Relaxed surfaces of HfTiO4 (P2/c)

Miller indices refer to the conventional cell with roughly a = 4.8 Å, b = 5.6 Å, c = 5.0 Å, beta = 91.0°. A slab's termination, or an adsorbate's site, needn't be the most stable one. Unless it was free, the lattice is the bulk crystal's, which may come from another functional.

A (11-1) slab with CO added as an adsorbate (1 C, 6 Hf, 25 O and 6 Ti atoms), relaxed in r2SCAN with the first 21 atoms held:
38
Lattice="6.7579 0 0 -3.1819 6.5754 0 0 0 23.2321" pbc="T T F"
O 1.869 4.911 6.322
O 4.202 2.928 6.591
O -0.984 5.293 6.682
O 0.421 2.3 7.027
Ti 0.817 5.947 7.327
Hf 2.3 3.152 7.401
Ti -1.144 3.521 7.428
O 2.647 1.034 7.451
Hf 0.827 0.162 7.607
O 5.499 0.323 8.09
O 4.103 4.762 8.397
O 0.657 4.56 8.534
O -1.298 2.833 9.274
O 2.461 2.988 9.428
O 0.856 0.683 9.579
O 3.666 0.152 10.101
Hf 5.544 0.983 10.108
Ti 4.033 4.098 10.128
Ti 2.331 1.379 10.604
Hf 0.82 4.494 10.624
O 2.698 5.324 10.631
O -1.246 4.781 11.148
O 3.891 2.495 11.311
O 0.903 2.639 11.457
O 5.696 0.912 12.19
O 2.275 0.721 12.349
O 0.869 5.146 12.648
Hf -1.221 5.336 13.158
Ti 0.736 1.971 13.299
Hf 4.044 2.319 13.331
O 3.719 4.453 13.313
Ti 2.366 6.101 13.386
O -0.825 3.139 13.701
O 0.564 0.21 14.048
O 2.15 2.553 14.159
O 4.499 0.56 14.418
C -0.504 5.501 15.532
O -0.28 5.543 16.63

A (11-1) slab with CO added as an adsorbate (1 C, 6 Hf, 25 O and 6 Ti atoms), relaxed in r2SCAN with the first 21 atoms held:
38
Lattice="6.7579 0 0 -3.1819 6.5754 0 0 0 23.2321" pbc="T T F"
O 1.869 4.911 6.322
O 4.202 2.928 6.591
O -0.984 5.293 6.682
O 0.421 2.3 7.027
Ti 0.817 5.947 7.327
Hf 2.3 3.152 7.401
Ti -1.144 3.521 7.428
O 2.647 1.034 7.451
Hf 0.827 0.162 7.607
O 5.499 0.323 8.09
O 4.103 4.762 8.397
O 0.657 4.56 8.534
O -1.298 2.833 9.274
O 2.461 2.988 9.428
O 0.856 0.683 9.579
O 3.666 0.152 10.101
Hf 5.544 0.983 10.108
Ti 4.033 4.098 10.128
Ti 2.331 1.379 10.604
Hf 0.82 4.494 10.624
O 2.698 5.324 10.631
O -1.239 4.789 11.145
O 3.914 2.471 11.285
O 0.906 2.65 11.461
O 5.715 0.908 12.222
O 2.226 0.707 12.327
O 0.867 5.174 12.657
Hf -1.229 5.325 13.116
O 3.733 4.436 13.232
Ti 0.74 1.942 13.298
Hf 4.082 2.341 13.308
Ti 2.328 6.101 13.485
O -0.801 3.185 13.714
O 0.584 0.176 14.085
O 2.161 2.55 14.123
O 4.445 0.632 14.424
C 2.232 4.887 15.602
O 2.256 4.481 16.65

A (11-1) slab with CO added as an adsorbate (1 C, 6 Hf, 25 O and 6 Ti atoms), relaxed in r2SCAN with the first 21 atoms held:
38
Lattice="6.7579 0 0 -3.1819 6.5754 0 0 0 23.2321" pbc="T T F"
O 1.869 4.911 6.322
O 4.202 2.928 6.591
O -0.984 5.293 6.682
O 0.421 2.3 7.027
Ti 0.817 5.947 7.327
Hf 2.3 3.152 7.401
Ti -1.144 3.521 7.428
O 2.647 1.034 7.451
Hf 0.827 0.162 7.607
O 5.499 0.323 8.09
O 4.103 4.762 8.397
O 0.657 4.56 8.534
O -1.298 2.833 9.274
O 2.461 2.988 9.428
O 0.856 0.683 9.579
O 3.666 0.152 10.101
Hf 5.544 0.983 10.108
Ti 4.033 4.098 10.128
Ti 2.331 1.379 10.604
Hf 0.82 4.494 10.624
O 2.698 5.324 10.631
O -1.249 4.789 11.159
O 3.896 2.493 11.303
O 0.907 2.64 11.455
O 5.699 0.913 12.185
O 2.278 0.719 12.345
O 0.867 5.146 12.65
Hf -1.217 5.314 13.149
Ti 0.745 1.962 13.297
Hf 4.052 2.317 13.327
O 3.721 4.442 13.302
Ti 2.37 6.106 13.39
O -0.818 3.148 13.687
O 0.575 0.196 14.036
O 2.155 2.545 14.158
O 4.521 0.575 14.415
O -0.647 5.389 15.602
C -0.376 5.653 16.667

A (11-1) slab with NH3 added as an adsorbate (3 H, 6 Hf, 1 N, 24 O and 6 Ti atoms), relaxed in r2SCAN with the first 21 atoms held:
40
Lattice="6.7579 0 0 -3.1819 6.5754 0 0 0 23.2321" pbc="T T F"
O 1.869 4.911 6.322
O 4.202 2.928 6.591
O -0.984 5.293 6.682
O 0.421 2.3 7.027
Ti 0.817 5.947 7.327
Hf 2.3 3.152 7.401
Ti -1.144 3.521 7.428
O 2.647 1.034 7.451
Hf 0.827 0.162 7.607
O 5.499 0.323 8.09
O 4.103 4.762 8.397
O 0.657 4.56 8.534
O -1.298 2.833 9.274
O 2.461 2.988 9.428
O 0.856 0.683 9.579
O 3.666 0.152 10.101
Hf 5.544 0.983 10.108
Ti 4.033 4.098 10.128
Ti 2.331 1.379 10.604
Hf 0.82 4.494 10.624
O 2.698 5.324 10.631
O -1.243 4.768 11.146
O 3.889 2.494 11.31
O 0.909 2.639 11.458
O 5.702 0.907 12.177
O 2.284 0.727 12.361
O 0.87 5.154 12.66
Hf -1.227 5.344 13.19
Ti 0.726 1.972 13.292
Hf 4.026 2.324 13.327
O 3.706 4.458 13.324
Ti 2.372 6.103 13.37
O -0.834 3.113 13.686
O 0.551 0.222 14.049
O 2.136 2.555 14.182
O 4.539 0.597 14.432
N -0.548 5.416 15.399
H 0.156 6.165 15.432
H -0.13 4.545 15.703
H -1.318 5.655 16.012

A (11-1) slab with NH3 added as an adsorbate (3 H, 6 Hf, 1 N, 24 O and 6 Ti atoms), relaxed in r2SCAN with the first 21 atoms held:
40
Lattice="6.7579 0 0 -3.1819 6.5754 0 0 0 23.2321" pbc="T T F"
O 1.869 4.911 6.322
O 4.202 2.928 6.591
O -0.984 5.293 6.682
O 0.421 2.3 7.027
Ti 0.817 5.947 7.327
Hf 2.3 3.152 7.401
Ti -1.144 3.521 7.428
O 2.647 1.034 7.451
Hf 0.827 0.162 7.607
O 5.499 0.323 8.09
O 4.103 4.762 8.397
O 0.657 4.56 8.534
O -1.298 2.833 9.274
O 2.461 2.988 9.428
O 0.856 0.683 9.579
O 3.666 0.152 10.101
Hf 5.544 0.983 10.108
Ti 4.033 4.098 10.128
Ti 2.331 1.379 10.604
Hf 0.82 4.494 10.624
O 2.698 5.324 10.631
O -1.234 4.78 11.142
O 3.916 2.462 11.275
O 0.912 2.655 11.463
O 5.721 0.922 12.246
O 2.199 0.691 12.312
O 0.867 5.18 12.67
Hf -1.237 5.326 13.108
O 3.741 4.419 13.229
Ti 0.732 1.916 13.284
Hf 4.112 2.338 13.292
Ti 2.298 6.086 13.55
O -0.782 3.188 13.735
O 0.589 0.167 14.102
O 2.166 2.513 14.124
O 4.41 0.658 14.439
H 2.134 3.972 15.255
N 2.245 4.965 15.487
H 3.134 5.101 15.951
H 1.512 5.282 16.108

A (111) slab (6 Hf, 24 O and 6 Ti atoms), relaxed in r2SCAN:
36
Lattice="7.1143 0 0 3.37 6.481 0 0 0 23.2897" pbc="T T F"
O 3.512 5.864 7.538
O 5.862 3.693 7.936
O 7.978 5.562 7.997
O 2.479 3.304 8.419
Ti 7.59 3.917 8.535
Hf 6 0.442 8.628
Hf 4.194 4.472 8.691
O 7.625 1.808 8.776
Ti 2.325 1.528 9.197
O 4.301 1.543 9.377
O 5.498 6.118 9.484
O 9.87 5.786 10.14
O 7.381 4.117 10.392
O 4.639 3.88 10.726
O 2.344 1.976 10.972
Ti 4.407 2.156 11.312
Hf 6.004 5.422 11.317
O 6.221 1.668 11.501
O 4.263 0.088 11.789
Hf 7.851 2.816 11.973
Ti 9.447 6.082 11.978
O 4.396 6.261 12.318
O 9.215 4.357 12.564
O 6.473 4.12 12.898
O 3.984 2.451 13.15
O 1.242 2.119 13.806
O 6.183 0.213 13.912
Ti 1.045 0.228 14.093
O 6.229 6.429 14.514
Hf 2.546 3.766 14.598
Hf 4.484 1.314 14.661
Ti 6.264 4.32 14.755
O 4.261 4.933 14.87
O 5.876 2.675 15.293
O 7.992 4.544 15.354
O 3.228 2.373 15.752

A (111) slab with CO added as an adsorbate (1 C, 6 Hf, 25 O and 6 Ti atoms), relaxed in r2SCAN with the first 22 atoms held:
38
Lattice="7.1143 0 0 3.37 6.481 0 0 0 23.2897" pbc="T T F"
O 3.512 5.864 6.288
O 5.862 3.693 6.686
O 7.978 5.562 6.747
O 2.479 3.304 7.169
Ti 7.59 3.917 7.285
Hf 6 0.442 7.378
Hf 4.194 4.472 7.441
O 7.625 1.808 7.526
Ti 2.325 1.528 7.947
O 4.301 1.543 8.127
O 5.498 6.118 8.234
O 9.87 5.786 8.89
O 7.381 4.117 9.142
O 4.639 3.88 9.476
O 2.344 1.976 9.722
Ti 4.407 2.156 10.062
Hf 6.004 5.422 10.067
O 6.221 1.668 10.251
O 4.263 0.088 10.539
Hf 7.851 2.816 10.723
Ti 9.447 6.082 10.728
O 4.396 6.261 11.068
O 9.213 4.354 11.311
O 6.474 4.112 11.651
O 3.986 2.454 11.902
O 1.262 2.119 12.539
O 6.173 0.196 12.667
Ti 1.047 0.227 12.892
Hf 2.548 3.756 13.332
O 6.24 6.407 13.272
Hf 4.483 1.302 13.394
Ti 6.266 4.296 13.499
O 4.278 4.896 13.602
O 5.878 2.649 14.058
O 7.994 4.511 14.116
O 3.222 2.357 14.501
C 0.804 0.985 15.174
O 0.738 1.272 16.257

A (111) slab with CO added as an adsorbate (1 C, 6 Hf, 25 O and 6 Ti atoms), relaxed in r2SCAN with the first 22 atoms held:
38
Lattice="7.1143 0 0 3.37 6.481 0 0 0 23.2897" pbc="T T F"
O 3.512 5.864 6.288
O 5.862 3.693 6.686
O 7.978 5.562 6.747
O 2.479 3.304 7.169
Ti 7.59 3.917 7.285
Hf 6 0.442 7.378
Hf 4.194 4.472 7.441
O 7.625 1.808 7.526
Ti 2.325 1.528 7.947
O 4.301 1.543 8.127
O 5.498 6.118 8.234
O 9.87 5.786 8.89
O 7.381 4.117 9.142
O 4.639 3.88 9.476
O 2.344 1.976 9.722
Ti 4.407 2.156 10.062
Hf 6.004 5.422 10.067
O 6.221 1.668 10.251
O 4.263 0.088 10.539
Hf 7.851 2.816 10.723
Ti 9.447 6.082 10.728
O 4.396 6.261 11.068
O 9.214 4.357 11.307
O 6.478 4.122 11.65
O 3.988 2.447 11.902
O 1.245 2.115 12.556
O 6.192 0.219 12.662
Ti 1.048 0.229 12.838
Hf 2.569 3.75 13.326
O 6.234 6.427 13.284
Hf 4.506 1.302 13.459
Ti 6.277 4.331 13.498
O 4.264 4.937 13.625
O 5.881 2.695 14.059
O 8.01 4.526 14.101
O 3.225 2.381 14.518
C 4.983 0.277 15.729
O 8.494 6.407 16.786

A (111) slab with NH3 added as an adsorbate (3 H, 6 Hf, 1 N, 24 O and 6 Ti atoms), relaxed in r2SCAN with the first 22 atoms held:
40
Lattice="7.1143 0 0 3.37 6.481 0 0 0 23.2897" pbc="T T F"
O 3.512 5.864 6.288
O 5.862 3.693 6.686
O 7.978 5.562 6.747
O 2.479 3.304 7.169
Ti 7.59 3.917 7.285
Hf 6 0.442 7.378
Hf 4.194 4.472 7.441
O 7.625 1.808 7.526
Ti 2.325 1.528 7.947
O 4.301 1.543 8.127
O 5.498 6.118 8.234
O 9.87 5.786 8.89
O 7.381 4.117 9.142
O 4.639 3.88 9.476
O 2.344 1.976 9.722
Ti 4.407 2.156 10.062
Hf 6.004 5.422 10.067
O 6.221 1.668 10.251
O 4.263 0.088 10.539
Hf 7.851 2.816 10.723
Ti 9.447 6.082 10.728
O 4.396 6.261 11.068
O 9.208 4.354 11.313
O 6.472 4.105 11.655
O 3.981 2.462 11.902
O 1.271 2.122 12.537
O 6.161 0.192 12.675
Ti 1.042 0.224 12.945
Hf 2.546 3.752 13.317
O 6.26 6.391 13.278
Hf 4.479 1.292 13.37
Ti 6.267 4.302 13.49
O 4.283 4.877 13.59
O 5.854 2.659 14.076
O 7.995 4.482 14.133
O 3.225 2.353 14.511
N 0.791 0.963 15.005
H 7.182 1.687 14.984
H 1.689 1.422 15.19
H 0.591 0.285 15.73

A (111) slab with NH3 added as an adsorbate (3 H, 6 Hf, 1 N, 24 O and 6 Ti atoms), relaxed in r2SCAN with the first 22 atoms held:
40
Lattice="7.1143 0 0 3.37 6.481 0 0 0 23.2897" pbc="T T F"
O 3.512 5.864 6.288
O 5.862 3.693 6.686
O 7.978 5.562 6.747
O 2.479 3.304 7.169
Ti 7.59 3.917 7.285
Hf 6 0.442 7.378
Hf 4.194 4.472 7.441
O 7.625 1.808 7.526
Ti 2.325 1.528 7.947
O 4.301 1.543 8.127
O 5.498 6.118 8.234
O 9.87 5.786 8.89
O 7.381 4.117 9.142
O 4.639 3.88 9.476
O 2.344 1.976 9.722
Ti 4.407 2.156 10.062
Hf 6.004 5.422 10.067
O 6.221 1.668 10.251
O 4.263 0.088 10.539
Hf 7.851 2.816 10.723
Ti 9.447 6.082 10.728
O 4.396 6.261 11.068
O 9.214 4.356 11.296
O 6.481 4.124 11.648
O 3.995 2.443 11.914
O 1.248 2.109 12.552
O 6.199 0.223 12.667
Ti 1.051 0.229 12.834
Hf 2.597 3.732 13.302
O 6.241 6.427 13.309
Hf 4.529 1.292 13.516
Ti 6.288 4.34 13.489
O 4.269 4.941 13.631
O 5.884 2.722 14.079
O 8.031 4.492 14.098
O 3.216 2.391 14.537
H 8.357 5.818 15.539
N 5.035 0.353 15.621
H 5.943 0.632 15.972
H 4.337 0.687 16.274
